Relaxed structures from a DFT study of CH3CH2I adsorbed on Pt(111)

They can include metastable forms and reference structures, such as a clean host or a free molecule. Learned potentials proposed many of the starting structures, and made any amorphous part.

A slab (C2H5IPt76), relaxed in rev-vdW-DF2 with the first 38 atoms held:
84
Lattice="12.1874 0 0 -6.0937 10.5546 0 0 0 25" pbc="T T F"
Pt 0 0 6
Pt 4.811 0.555 6
Pt 9.622 1.111 6
Pt 2.245 1.667 6
Pt 7.056 2.222 6
Pt -0.321 2.777 6
Pt 4.49 3.333 6
Pt 9.301 3.889 6
Pt 1.924 4.444 6
Pt 6.735 5 6
Pt -0.641 5.555 6
Pt 4.169 6.111 6
Pt -3.207 6.666 6
Pt 1.604 7.222 6
Pt 6.414 7.777 6
Pt -0.962 8.333 6
Pt 3.849 8.888 6
Pt -3.528 9.444 6
Pt 1.283 9.999 6
Pt 3.207 0.37 8.283
Pt 8.018 0.926 8.283
Pt 0.641 1.481 8.283
Pt 5.452 2.037 8.283
Pt 10.263 2.592 8.283
Pt 2.886 3.148 8.283
Pt 7.697 3.703 8.283
Pt 0.321 4.259 8.283
Pt 5.132 4.814 8.283
Pt -2.245 5.37 8.283
Pt 2.566 5.925 8.283
Pt 7.377 6.481 8.283
Pt 0 7.036 8.283
Pt 4.811 7.592 8.283
Pt -2.566 8.147 8.283
Pt 2.245 8.703 8.283
Pt -5.132 9.258 8.283
Pt -0.321 9.814 8.283
Pt 4.49 10.369 8.283
Pt 11.236 1.306 10.544
Pt 8.67 2.412 10.538
Pt 6.109 3.525 10.531
Pt -1.267 4.08 10.539
Pt 3.527 4.646 10.531
Pt 8.349 5.189 10.54
Pt 0.965 5.747 10.539
Pt 5.776 6.302 10.542
Pt -1.598 6.857 10.539
Pt 3.21 7.42 10.541
Pt -4.164 7.962 10.534
Pt 0.648 8.53 10.542
Pt 5.461 9.081 10.539
Pt 2.892 10.198 10.538
Pt 1.616 0.191 10.555
Pt 6.397 0.747 10.582
Pt 3.854 1.856 10.557
Pt 1.306 2.949 10.582
Pt -1.92 9.638 10.552
Pt -0.005 0.023 12.829
Pt 9.643 1.144 12.845
Pt 7.108 2.276 12.841
Pt 4.524 3.418 12.789
Pt 9.325 3.925 12.842
Pt 1.935 4.517 12.846
Pt 6.763 5.036 12.837
Pt -0.623 5.585 12.844
Pt 4.186 6.159 12.842
Pt -3.188 6.681 12.839
Pt 1.624 7.259 12.842
Pt 6.423 7.802 12.837
Pt -0.931 8.336 12.827
Pt 3.868 8.917 12.84
Pt -3.534 9.411 12.827
Pt 1.341 10.016 12.847
Pt 4.909 0.588 12.884
Pt 2.21 1.762 12.889
Pt -0.338 2.826 12.851
I 3.385 0.704 15.11
H 6.339 2.07 15.497
H 4.114 3.283 15.462
C 4.321 2.468 16.171
C 5.779 2.223 16.436
H 6.203 3.118 16.924
H 5.95 1.362 17.097
H 3.689 2.545 17.064

A slab (C2H5IPt76), relaxed in rev-vdW-DF2 with the first 38 atoms held:
84
Lattice="12.1874 0 0 -6.0937 10.5546 0 0 0 25" pbc="T T F"
Pt 0 0 6
Pt 4.811 0.555 6
Pt 9.622 1.111 6
Pt 2.245 1.667 6
Pt 7.056 2.222 6
Pt -0.321 2.777 6
Pt 4.49 3.333 6
Pt 9.301 3.889 6
Pt 1.924 4.444 6
Pt 6.735 5 6
Pt -0.641 5.555 6
Pt 4.169 6.111 6
Pt -3.207 6.666 6
Pt 1.604 7.222 6
Pt 6.414 7.777 6
Pt -0.962 8.333 6
Pt 3.849 8.888 6
Pt -3.528 9.444 6
Pt 1.283 9.999 6
Pt 3.207 0.37 8.283
Pt 8.018 0.926 8.283
Pt 0.641 1.481 8.283
Pt 5.452 2.037 8.283
Pt 10.263 2.592 8.283
Pt 2.886 3.148 8.283
Pt 7.697 3.703 8.283
Pt 0.321 4.259 8.283
Pt 5.132 4.814 8.283
Pt -2.245 5.37 8.283
Pt 2.566 5.925 8.283
Pt 7.377 6.481 8.283
Pt 0 7.036 8.283
Pt 4.811 7.592 8.283
Pt -2.566 8.147 8.283
Pt 2.245 8.703 8.283
Pt -5.132 9.258 8.283
Pt -0.321 9.814 8.283
Pt 4.49 10.369 8.283
Pt 1.606 0.181 10.544
Pt 6.416 0.741 10.543
Pt 11.226 1.294 10.542
Pt 3.85 1.85 10.539
Pt 8.661 2.408 10.542
Pt 1.288 2.957 10.537
Pt 6.096 3.517 10.543
Pt -1.278 4.072 10.542
Pt 8.343 5.186 10.538
Pt 0.968 5.738 10.543
Pt -1.596 6.851 10.541
Pt -4.164 7.958 10.537
Pt 0.648 8.518 10.539
Pt 5.456 9.073 10.54
Pt -1.919 9.627 10.54
Pt 2.885 10.185 10.535
Pt 3.537 4.636 10.561
Pt 5.764 6.293 10.566
Pt 3.22 7.395 10.569
Pt 0.011 0.015 12.84
Pt 4.821 0.557 12.839
Pt 9.63 1.127 12.84
Pt 2.253 1.67 12.84
Pt 7.068 2.225 12.84
Pt -0.318 2.784 12.837
Pt 4.505 3.31 12.834
Pt 9.316 3.894 12.838
Pt 1.909 4.433 12.826
Pt 6.771 4.996 12.828
Pt -0.639 5.564 12.839
Pt -3.192 6.674 12.839
Pt 1.585 7.242 12.832
Pt 6.446 7.804 12.824
Pt -0.959 8.345 12.839
Pt 3.852 8.929 12.824
Pt -3.511 9.455 12.838
Pt 1.29 10.01 12.841
Pt 4.177 6.123 12.922
H 6.439 8.068 15.379
I 4.054 5.852 15.541
H 3.947 8.516 15.553
C 4.478 7.89 16.285
C 5.954 8.165 16.368
H 6.099 9.209 16.695
H 6.466 7.502 17.079
H 3.957 7.898 17.25

A slab (C2H5IPt76), relaxed in rev-vdW-DF2 with the first 38 atoms held:
84
Lattice="12.1874 0 0 -6.0937 10.5546 0 0 0 25" pbc="T T F"
Pt 0 0 6
Pt 4.811 0.555 6
Pt 9.622 1.111 6
Pt 2.245 1.667 6
Pt 7.056 2.222 6
Pt -0.321 2.777 6
Pt 4.49 3.333 6
Pt 9.301 3.889 6
Pt 1.924 4.444 6
Pt 6.735 5 6
Pt -0.641 5.555 6
Pt 4.169 6.111 6
Pt -3.207 6.666 6
Pt 1.604 7.222 6
Pt 6.414 7.777 6
Pt -0.962 8.333 6
Pt 3.849 8.888 6
Pt -3.528 9.444 6
Pt 1.283 9.999 6
Pt 3.207 0.37 8.283
Pt 8.018 0.926 8.283
Pt 0.641 1.481 8.283
Pt 5.452 2.037 8.283
Pt 10.263 2.592 8.283
Pt 2.886 3.148 8.283
Pt 7.697 3.703 8.283
Pt 0.321 4.259 8.283
Pt 5.132 4.814 8.283
Pt -2.245 5.37 8.283
Pt 2.566 5.925 8.283
Pt 7.377 6.481 8.283
Pt 0 7.036 8.283
Pt 4.811 7.592 8.283
Pt -2.566 8.147 8.283
Pt 2.245 8.703 8.283
Pt -5.132 9.258 8.283
Pt -0.321 9.814 8.283
Pt 4.49 10.369 8.283
Pt 1.608 0.187 10.536
Pt 6.416 0.741 10.541
Pt 11.229 1.296 10.541
Pt 3.847 1.849 10.537
Pt 8.66 2.404 10.543
Pt 1.284 2.964 10.543
Pt 6.093 3.517 10.543
Pt -1.283 4.072 10.539
Pt 3.528 4.631 10.541
Pt 8.342 5.181 10.538
Pt 0.965 5.74 10.543
Pt 5.775 6.296 10.543
Pt 3.21 7.409 10.538
Pt -4.167 7.961 10.541
Pt 5.458 9.074 10.542
Pt 2.891 10.182 10.538
Pt -1.596 6.856 10.56
Pt 0.635 8.515 10.564
Pt -1.911 9.612 10.573
Pt 0 0.015 12.84
Pt 4.816 0.602 12.83
Pt 9.634 1.124 12.838
Pt 2.248 1.68 12.84
Pt 7.065 2.241 12.841
Pt -0.314 2.781 12.839
Pt 4.495 3.354 12.838
Pt 9.305 3.896 12.839
Pt 1.934 4.449 12.841
Pt 6.735 5.01 12.837
Pt -0.63 5.534 12.828
Pt 4.18 6.12 12.838
Pt -3.224 6.661 12.825
Pt 1.638 7.22 12.832
Pt 6.414 7.789 12.841
Pt 3.86 8.899 12.839
Pt -3.555 9.466 12.829
Pt 1.31 10.03 12.825
Pt -0.964 8.357 12.919
H 4.717 0.704 15.368
I -0.822 8.045 15.531
H -3.109 9.418 15.579
C -2.282 9.521 16.296
C 4.391 0.353 16.366
H 3.603 1.046 16.707
H 5.241 0.42 17.058
H -2.555 9.092 17.268

A slab (C2H5IPt76), relaxed in rev-vdW-DF2 with the first 38 atoms held:
84
Lattice="12.1874 0 0 -6.0937 10.5546 0 0 0 25" pbc="T T F"
Pt 0 0 6
Pt 4.811 0.555 6
Pt 9.622 1.111 6
Pt 2.245 1.667 6
Pt 7.056 2.222 6
Pt -0.321 2.777 6
Pt 4.49 3.333 6
Pt 9.301 3.889 6
Pt 1.924 4.444 6
Pt 6.735 5 6
Pt -0.641 5.555 6
Pt 4.169 6.111 6
Pt -3.207 6.666 6
Pt 1.604 7.222 6
Pt 6.414 7.777 6
Pt -0.962 8.333 6
Pt 3.849 8.888 6
Pt -3.528 9.444 6
Pt 1.283 9.999 6
Pt 3.207 0.37 8.283
Pt 8.018 0.926 8.283
Pt 0.641 1.481 8.283
Pt 5.452 2.037 8.283
Pt 10.263 2.592 8.283
Pt 2.886 3.148 8.283
Pt 7.697 3.703 8.283
Pt 0.321 4.259 8.283
Pt 5.132 4.814 8.283
Pt -2.245 5.37 8.283
Pt 2.566 5.925 8.283
Pt 7.377 6.481 8.283
Pt 0 7.036 8.283
Pt 4.811 7.592 8.283
Pt -2.566 8.147 8.283
Pt 2.245 8.703 8.283
Pt -5.132 9.258 8.283
Pt -0.321 9.814 8.283
Pt 4.49 10.369 8.283
Pt 1.604 0.178 10.539
Pt 6.42 0.737 10.541
Pt 3.857 1.85 10.539
Pt 8.663 2.402 10.543
Pt 6.098 3.518 10.537
Pt 8.344 5.182 10.54
Pt 5.772 6.288 10.538
Pt -1.609 6.856 10.525
Pt 3.21 7.403 10.544
Pt -4.171 7.96 10.54
Pt 0.641 8.513 10.539
Pt 5.451 9.069 10.54
Pt -1.924 9.63 10.541
Pt 2.892 10.18 10.541
Pt 11.237 1.309 10.571
Pt 1.289 2.955 10.558
Pt -1.275 4.061 10.55
Pt 3.511 4.623 10.574
Pt 0.972 5.729 10.551
Pt 4.833 0.548 12.841
Pt 9.606 1.097 12.843
Pt 2.291 1.615 12.828
Pt 7.066 2.222 12.84
Pt 4.532 3.323 12.837
Pt 9.284 3.896 12.837
Pt 6.743 5.005 12.841
Pt -0.671 5.599 12.788
Pt 4.201 6.132 12.841
Pt -3.209 6.672 12.842
Pt 1.612 7.25 12.834
Pt 6.429 7.772 12.838
Pt -0.955 8.343 12.841
Pt 3.856 8.892 12.844
Pt -3.515 9.43 12.842
Pt 1.288 10.005 12.84
Pt 6.105 10.523 12.838
Pt -0.351 2.743 12.887
Pt 1.975 4.47 12.887
I 1.036 3.383 15.183
H -0.816 5.319 15.454
H 1.354 6.629 15.462
C -0.011 5.105 16.173
C 0.933 6.252 16.41
H 0.366 7.082 16.866
H -0.408 4.635 17.081
H 1.756 5.988 17.087

A slab (C2H5IPt76), relaxed in rev-vdW-DF2 with the first 38 atoms held:
84
Lattice="12.1874 0 0 -6.0937 10.5546 0 0 0 25" pbc="T T F"
Pt 0 0 6
Pt 4.811 0.555 6
Pt 9.622 1.111 6
Pt 2.245 1.667 6
Pt 7.056 2.222 6
Pt -0.321 2.777 6
Pt 4.49 3.333 6
Pt 9.301 3.889 6
Pt 1.924 4.444 6
Pt 6.735 5 6
Pt -0.641 5.555 6
Pt 4.169 6.111 6
Pt -3.207 6.666 6
Pt 1.604 7.222 6
Pt 6.414 7.777 6
Pt -0.962 8.333 6
Pt 3.849 8.888 6
Pt -3.528 9.444 6
Pt 1.283 9.999 6
Pt 3.207 0.37 8.283
Pt 8.018 0.926 8.283
Pt 0.641 1.481 8.283
Pt 5.452 2.037 8.283
Pt 10.263 2.592 8.283
Pt 2.886 3.148 8.283
Pt 7.697 3.703 8.283
Pt 0.321 4.259 8.283
Pt 5.132 4.814 8.283
Pt -2.245 5.37 8.283
Pt 2.566 5.925 8.283
Pt 7.377 6.481 8.283
Pt 0 7.036 8.283
Pt 4.811 7.592 8.283
Pt -2.566 8.147 8.283
Pt 2.245 8.703 8.283
Pt -5.132 9.258 8.283
Pt -0.321 9.814 8.283
Pt 4.49 10.369 8.283
Pt 6.417 0.741 10.537
Pt 11.228 1.294 10.541
Pt 8.665 2.407 10.541
Pt 6.097 3.515 10.538
Pt -1.278 4.073 10.538
Pt 3.529 4.629 10.541
Pt 8.34 5.185 10.54
Pt 0.959 5.738 10.536
Pt 5.772 6.292 10.544
Pt -1.605 6.851 10.543
Pt 3.206 7.404 10.543
Pt -4.171 7.961 10.539
Pt 0.641 8.517 10.543
Pt 5.454 9.069 10.538
Pt -1.923 9.627 10.543
Pt 2.889 10.182 10.542
Pt 1.611 0.191 10.563
Pt 3.844 1.848 10.562
Pt 1.297 2.946 10.573
Pt 4.843 0.55 12.827
Pt 9.617 1.119 12.84
Pt 7.064 2.231 12.838
Pt -0.35 2.795 12.831
Pt 4.513 3.362 12.824
Pt 9.296 3.902 12.838
Pt 1.925 4.488 12.828
Pt 6.745 5.011 12.838
Pt -0.639 5.567 12.84
Pt 4.176 6.126 12.842
Pt -3.203 6.668 12.839
Pt 1.606 7.237 12.84
Pt 6.416 7.782 12.839
Pt -0.956 8.335 12.841
Pt 3.846 8.895 12.837
Pt -3.52 9.421 12.833
Pt 1.292 10.004 12.838
Pt 6.075 10.546 12.826
Pt 2.237 1.685 12.919
H -0.439 2.895 15.373
I 2.484 1.453 15.531
H 1.817 4.035 15.575
C 1.486 3.273 16.295
C -0.008 3.11 16.369
H -0.45 4.062 16.71
H -0.311 2.315 17.063
H 1.977 3.417 17.265
